Relaxed structures: R-3m Bi2Te3(0001) on Fm-3m ThO2(111)

3 cells of Bi2Te3(0001) on 4 of ThO2(111), with [1-100] along [10-1]; the film is strained by +3.9% and +3.9% in the plane and −5.2% along its normal. The learned potential PET-MAD placed the film on the substrate, for up to three pairs of terminations. DFT then relaxed up to 6 Å on each side of the interface, with the rest of the substrate held and the rest of the film rigid, and the same atoms of each slab alone.

The strained slab of R-3m Bi2Te3(0001) alone (18 Bi and 27 Te atoms), relaxed in r2SCAN+rVV10:
45
Lattice="7.9049 0 0 -3.9524 6.8458 0 0 0 40.32" pbc="T T F"
Te 1.519 2.119 6.565
Te -2.433 4.401 6.565
Te 1.519 6.683 6.565
Bi 4.161 2.131 8.185
Bi 0.209 4.413 8.185
Bi -3.744 6.695 8.185
Te -1.11 2.129 10.154
Te 2.843 4.411 10.154
Te -1.11 6.693 10.154
Bi 1.53 2.139 12.129
Bi -2.422 4.42 12.129
Bi 1.53 6.702 12.129
Te 4.164 2.137 13.754
Te 0.212 4.419 13.754
Te -3.74 6.701 13.754
Te -1.103 2.138 16.585
Te 2.85 4.42 16.585
Te -1.103 6.702 16.585
Bi 1.534 2.138 18.21
Bi -2.419 4.42 18.21
Bi 1.534 6.702 18.21
Te 4.166 2.138 20.157
Te 0.213 4.42 20.157
Te -3.739 6.702 20.157
Bi -1.105 2.139 22.104
Bi 2.848 4.42 22.104
Bi -1.105 6.702 22.104
Te 1.529 2.137 23.73
Te -2.423 4.419 23.73
Te 1.529 6.701 23.73
Te 4.167 2.138 26.561
Te 0.215 4.42 26.561
Te -3.738 6.702 26.561
Bi -1.101 2.138 28.185
Bi 2.851 4.42 28.185
Bi -1.101 6.702 28.185
Te 1.534 2.141 30.137
Te -2.418 4.423 30.137
Te 1.534 6.705 30.137
Bi 4.17 2.14 32.134
Bi 0.217 4.422 32.134
Bi -3.735 6.704 32.134
Te -1.1 2.141 33.753
Te 2.853 4.423 33.753
Te -1.1 6.705 33.753
